Relaxed crystal structures

K2Sn2Ge2O7 (P-3m1), relaxed in r2SCAN:
{"group": "P-3m1", "cell": {"a": 5.713, "c": 7.824}, "sites": [["K", "2d", "1/3", "2/3", 0.4082], ["Sn", "2d", "1/3", "2/3", 0.8698], ["Ge", "2c", 0, 0, 0.2244], ["O", "1a", 0, 0, 0], ["O", "6i", 0.1675, 0.8325, 0.7054]]}

CaTiGeO5 (P21/c), relaxed in r2SCAN:
{"group": "P2_1/a", "cell": {"a": 7.154, "b": 8.88, "c": 6.672, "beta": 113.81}, "sites": [["Ca", "4e", 0.2458, 0.4239, 0.2502], ["Ti", "4e", 0.5101, 0.2528, 0.7495], ["Ge", "4e", 0.7485, 0.4318, 0.2491], ["O", "4e", 0.7501, 0.3175, 0.7506], ["O", "4e", 0.9196, 0.3078, 0.4393], ["O", "4e", 0.0782, 0.1924, 0.0587], ["O", "4e", 0.3939, 0.4591, 0.6442], ["O", "4e", 0.608, 0.0419, 0.8554]]}

Hg3Ge2O5 (C2), relaxed in r2SCAN:
{"group": "C2", "cell": {"a": 8.9, "b": 5.342, "c": 8.306, "beta": 114.94}, "sites": [["Hg", "2b", 0, 0, 0.5], ["Hg", "4c", 0.2488, 0.0006, 0.4098], ["Ge", "4c", 0.3593, 0.0341, 0.0796], ["O", "4c", 0.435, -0.0048, 0.3073], ["O", "2a", 0, 0.4222, 0], ["O", "4c", 0.1777, 0.855, -0.0284]]}

Hg2Ge2O5 (C2), relaxed in r2SCAN:
{"group": "C2", "cell": {"a": 9.648, "b": 4.983, "c": 6.498, "beta": 92.21}, "sites": [["Hg", "4c", 0.1239, 0, 0.4495], ["Ge", "4c", 0.3363, 0.0685, 0.09], ["O", "4c", 0.3286, -0.0116, 0.3488], ["O", "2a", 0, 0.4916, 0], ["O", "4c", 0.2033, 0.9132, -0.0622]]}

Rb6Hg3Ge4O12 (P1), relaxed in r2SCAN:
{"group": "P1", "cell": {"a": 12.498, "b": 6.982, "c": 5.585, "alpha": 90.31, "beta": 88.18, "gamma": 92.82}, "sites": [["Hg", "1a", 0, 0.613, 0.03], ["Hg", "1a", 0.2306, 0.7741, 0.016], ["Hg", "1a", 0.8404, 0.8292, -0.0253], ["Rb", "1a", 0.1847, 0.3978, 0.5112], ["Rb", "1a", 0.8796, 0.3774, 0.5172], ["Rb", "1a", 0.3731, 0.9567, 0.505], ["Rb", "1a", 0.6788, 0.9816, 0.49], ["Rb", "1a", 0.3606, 0.3176, 0.0012], ["Rb", "1a", 0.6848, 0.3163, -0.0068], ["Ge", "1a", 0.0341, 0.1598, 0.0188], ["Ge", "1a", 0.0174, 0.9149, 0.5213], ["Ge", "1a", 0.5439, 0.7939, 0.0146], ["Ge", "1a", 0.5306, 0.4943, 0.5132], ["O", "1a", 0.1094, 0.3807, 0.0091], ["O", "1a", 0.8977, 0.1882, 0.0294], ["O", "1a", 0.0529, 0.6811, 0.4882], ["O", "1a", 0.8834, 0.9559, 0.5557], ["O", "1a", 0.0835, 0.055, 0.282], ["O", "1a", 0.0885, 1.0328, 0.767], ["O", "1a", 0.4556, 0.9709, -0.0198], ["O", "1a", 0.6738, 0.9016, -0.0149], ["O", "1a", 0.4124, 0.3587, 0.491], ["O", "1a", 0.6506, 0.3852, 0.4831], ["O", "1a", 0.5264, 0.6996, 0.3147], ["O", "1a", 0.5256, 0.594, 0.8176]]}

Hg3Ge3Si5O17 (P1), relaxed in r2SCAN:
{"group": "P1", "cell": {"a": 9.732, "b": 4.96, "c": 11.111, "alpha": 105.23, "beta": 100.2, "gamma": 73.25}, "sites": [["Hg", "1a", 0.0105, 0.4955, 0.502], ["Hg", "1a", 0.7244, 0.6279, 0.4698], ["Hg", "1a", 0.2969, 0.3514, 0.5267], ["Ge", "1a", 0.1886, 0.4681, 0.0926], ["Ge", "1a", 0.8638, 0.7164, 0.0304], ["Ge", "1a", 0.1863, -0.1489, 0.911], ["Si", "1a", 0.8682, 0.1028, 0.8576], ["Si", "1a", 0.4672, 0.5439, 0.2659], ["Si", "1a", 0.5803, 0.2707, 0.7202], ["Si", "1a", 0.5695, -0.0807, 0.1317], ["Si", "1a", 0.4667, 0.9002, 0.85], ["O", "1a", 0.171, 1.1132, 0.0513], ["O", "1a", 0.8131, 0.0287, 0.9724], ["O", "1a", 0.2392, 0.5241, -0.0413], ["O", "1a", 0.896, 0.4227, 0.9035], ["O", "1a", 0.0228, 0.7051, 0.1317], ["O", "1a", 1.0195, -0.1255, 0.8183], ["O", "1a", 0.3008, 0.5106, 0.2315], ["O", "1a", 0.7497, 0.0863, 0.7361], ["O", "1a", 0.3029, -0.1418, 0.8113], ["O", "1a", 0.7331, 0.72, 0.1172], ["O", "1a", 0.5742, 0.2173, 0.2327], ["O", "1a", 0.5802, 0.5935, 0.807], ["O", "1a", 0.4839, 0.7286, 0.1701], ["O", "1a", 0.4841, 0.1371, 0.7841], ["O", "1a", 0.4994, 0.6944, 0.409], ["O", "1a", 0.5239, 0.2667, 0.5772], ["O", "1a", 0.4901, 0.0047, 0.001]]}

Hg3Ge3Si5O17 (P1), relaxed in r2SCAN:
{"group": "P1", "cell": {"a": 9.963, "b": 10.049, "c": 11.755, "alpha": 97.18, "beta": 106.21, "gamma": 104.74}, "sites": [["Hg", "1a", 0, 0, 0], ["Hg", "1a", 0.0564, 0.274, 0.036], ["Hg", "1a", 0.6087, 0.8171, 0.8067], ["Hg", "1a", 0.6771, 0.0921, 0.8467], ["Hg", "1a", 0.7393, 0.3644, 0.9012], ["Hg", "1a", 0.9303, 0.7282, 0.9338], ["Ge", "1a", 0.2131, 0.9024, 0.4837], ["Ge", "1a", 0.3911, 0.8907, 0.3008], ["Ge", "1a", 0.43, 0.2128, 0.3456], ["Ge", "1a", 0.702, 0.9109, 0.4726], ["Ge", "1a", 0.9012, 0.8887, 0.3066], ["Ge", "1a", 0.9412, 0.205, 0.3532], ["Si", "1a", 0.0072, 0.5005, 0.3122], ["Si", "1a", 0.1381, 0.6252, 0.5826], ["Si", "1a", 0.2239, 0.5894, 0.1841], ["Si", "1a", 0.2458, 0.2196, 0.5208], ["Si", "1a", 0.4218, 0.5167, 0.6399], ["Si", "1a", 0.514, 0.4911, 0.2473], ["Si", "1a", 0.6441, 0.6168, 0.5172], ["Si", "1a", 0.74, 0.2208, 0.5133], ["Si", "1a", 0.7515, 0.5919, 0.1392], ["Si", "1a", 0.8953, 0.5145, 0.6832], ["O", "1a", 0.0207, 0.5331, 0.4536], ["O", "1a", 0.0598, 0.5954, 0.6836], ["O", "1a", 0.0734, 0.8617, 0.344], ["O", "1a", 0.0802, 0.232, 0.4897], ["O", "1a", 0.1027, 0.4953, 0.062], ["O", "1a", 0.1627, 0.5806, 0.2997], ["O", "1a", 0.1782, 0.7927, 0.581], ["O", "1a", 0.2509, 0.073, 0.5638], ["O", "1a", 0.2709, 0.7574, 0.1804], ["O", "1a", 0.2824, 0.2232, 0.394], ["O", "1a", 0.2862, 0.5824, 0.6104], ["O", "1a", 0.3554, 0.3476, 0.6302], ["O", "1a", 0.367, 0.8911, 0.4437], ["O", "1a", 0.3732, 0.5456, 0.2183], ["O", "1a", 0.3807, 0.0464, 0.2532], ["O", "1a", 0.4607, 0.3252, 0.2502], ["O", "1a", 0.4909, 0.5283, 0.5287], ["O", "1a", 0.5432, 0.5958, 0.7669], ["O", "1a", 0.57, 0.88, 0.3303], ["O", "1a", 0.5791, 0.244, 0.4762], ["O", "1a", 0.5911, 0.5073, 0.1441], ["O", "1a", 0.6339, 0.5814, 0.3762], ["O", "1a", 0.6647, 0.785, 0.5573], ["O", "1a", 0.7303, 0.0743, 0.5624], ["O", "1a", 0.7642, 0.5668, 0.0069], ["O", "1a", 0.7779, 0.7603, 0.186], ["O", "1a", 0.784, 0.5836, 0.5991], ["O", "1a", 0.784, 0.206, 0.3901], ["O", "1a", 0.8529, 0.3484, 0.62], ["O", "1a", 0.8639, 0.9068, 0.4435], ["O", "1a", 0.8729, 0.5455, 0.2361], ["O", "1a", 0.8863, 0.5273, 0.817], ["O", "1a", 0.9123, 0.0468, 0.2554], ["O", "1a", 0.9741, 0.3309, 0.2678]]}

Hg3Ge3Si5O17 (P1), relaxed in r2SCAN:
{"group": "P1", "cell": {"a": 8.685, "b": 4.988, "c": 11.948, "alpha": 107.95, "beta": 103.76, "gamma": 91.06}, "sites": [["Hg", "1a", 0, 0.402, 0.5], ["Hg", "1a", 0.6992, 0.4693, 0.4747], ["Hg", "1a", 0.2993, 0.3245, 0.5227], ["Ge", "1a", 0.3888, 0.6097, 0.2831], ["Ge", "1a", 0.6034, 0.1925, 0.7138], ["Ge", "1a", 0.1771, 0.014, 0.1717], ["Si", "1a", 0.8071, 0.7918, 0.8299], ["Si", "1a", 0.1585, 0.7059, 0.8955], ["Si", "1a", 0.816, 0.035, 0.1015], ["Si", "1a", 0.3554, 0.2143, 0.8719], ["Si", "1a", 0.6172, 0.5305, 0.1177], ["O", "1a", 0.9938, 0.1289, 0.192], ["O", "1a", -0.0149, -0.2696, 0.8142], ["O", "1a", 0.1487, 0.744, 0.0334], ["O", "1a", 0.8177, 1.0163, 0.9638], ["O", "1a", 0.2936, 0.295, 0.1677], ["O", "1a", 0.7271, -0.0786, 0.7233], ["O", "1a", 0.2572, 0.8779, 0.2892], ["O", "1a", 0.7077, 0.5063, 0.821], ["O", "1a", 0.2077, 0.3927, 0.8369], ["O", "1a", 0.7008, 0.2678, 0.1511], ["O", "1a", 0.2893, 0.9375, 0.8949], ["O", "1a", 0.7536, 0.7335, 0.1051], ["O", "1a", 0.5424, 0.709, 0.2265], ["O", "1a", 0.437, 0.1079, 0.7601], ["O", "1a", 0.453, 0.563, 0.4218], ["O", "1a", 0.5447, 0.2197, 0.571], ["O", "1a", 0.482, 0.4157, -0.0086]]}

Hg3Ge3Si5O17 (P1), relaxed in r2SCAN:
{"group": "P1", "cell": {"a": 5.106, "b": 4.978, "c": 20.748, "alpha": 89.98, "beta": 84.38, "gamma": 60.76}, "sites": [["Hg", "1a", 0.0979, 0.5687, 0.8405], ["Hg", "1a", 0.6599, 0.2863, 0.7911], ["Hg", "1a", 0.5377, 0.848, 0.8913], ["Ge", "1a", 0.0087, -0.0074, 0.0122], ["Ge", "1a", 0.6289, 0.6765, 0.0693], ["Ge", "1a", 0.1902, 0.9197, 0.6699], ["Si", "1a", 0.5155, 0.7653, 0.2202], ["Si", "1a", 0.149, 0.4484, 0.2692], ["Si", "1a", 0.049, 0.5044, 0.4182], ["Si", "1a", 0.6807, 0.1881, 0.4676], ["Si", "1a", 0.5668, 0.2264, 0.6157], ["O", "1a", 0.9108, 0.2938, 0.07], ["O", "1a", 0.7222, 0.891, 1.0139], ["O", "1a", 0.3192, 0.674, 0.0407], ["O", "1a", 0.0763, 0.0713, 0.9332], ["O", "1a", 0.3716, 0.0802, 0.265], ["O", "1a", 0.2943, 0.6186, 0.2246], ["O", "1a", 0.8328, 0.5194, 0.2445], ["O", "1a", 0.5619, 0.849, 0.146], ["O", "1a", 0.9094, 0.8214, 0.462], ["O", "1a", 0.8213, 0.3656, 0.4243], ["O", "1a", 0.3661, 0.2569, 0.4424], ["O", "1a", 0.0978, 0.5752, 0.3434], ["O", "1a", 0.4628, 0.5269, 0.6642], ["O", "1a", 0.3124, 0.1209, 0.6176], ["O", "1a", 0.8672, 0.9469, 0.641], ["O", "1a", 0.6271, 0.3086, 0.5425], ["O", "1a", 0.1228, 0.048, 0.7504]]}

Hg3Ge3Si5O17 (C2), relaxed in r2SCAN:
{"group": "C2", "cell": {"a": 8.913, "b": 4.978, "c": 41.496, "beta": 95.8}, "sites": [["Hg", "4c", 0.04, 0, 0.425], ["Hg", "4c", 0.05, 0.4998, 0.3745], ["Hg", "4c", 0.2047, 0.5003, 0.6001], ["Ge", "4c", 0.0841, 0.3736, 0.7144], ["Ge", "4c", 0.1688, 0.8869, 0.5152], ["Ge", "4c", 0.2458, 0.8799, 0.6859], ["Si", "4c", 0.034, 0.9095, 0.1114], ["Si", "4c", 0.057, 0.905, 0.1858], ["Si", "4c", 0.102, 0.4053, 0.7898], ["Si", "4c", 0.1703, 0.4092, 0.0123], ["Si", "4c", 0.1934, 0.4095, 0.0868], ["O", "2a", 0, 0.3213, 0], ["O", "2b", 0, 0.7258, 0.5], ["O", "4c", 0.0064, 0.1477, 0.2081], ["O", "4c", 0.0454, 0.0064, 0.1487], ["O", "4c", 0.0519, 0.648, 0.8121], ["O", "4c", 0.0832, 0.1552, 0.0895], ["O", "4c", 0.0851, 0.2165, 0.2998], ["O", "4c", 0.0887, 0.5124, 0.7527], ["O", "4c", 0.1034, 0.6347, 0.6868], ["O", "4c", 0.1363, 0.8215, 0.9009], ["O", "4c", 0.1442, 0.6552, 0.1088], ["O", "4c", 0.1723, 0.9929, 0.5548], ["O", "4c", 0.1818, 0.5067, 0.0496], ["O", "4c", 0.1878, 0.1456, 0.4867], ["O", "4c", 0.2196, 0.6547, 0.9903], ["O", "4c", 0.2253, 0.1319, 0.7148], ["O", "4c", 0.2275, 0.8183, 0.1981], ["O", "4c", 0.2403, 0.9925, 0.6464]]}
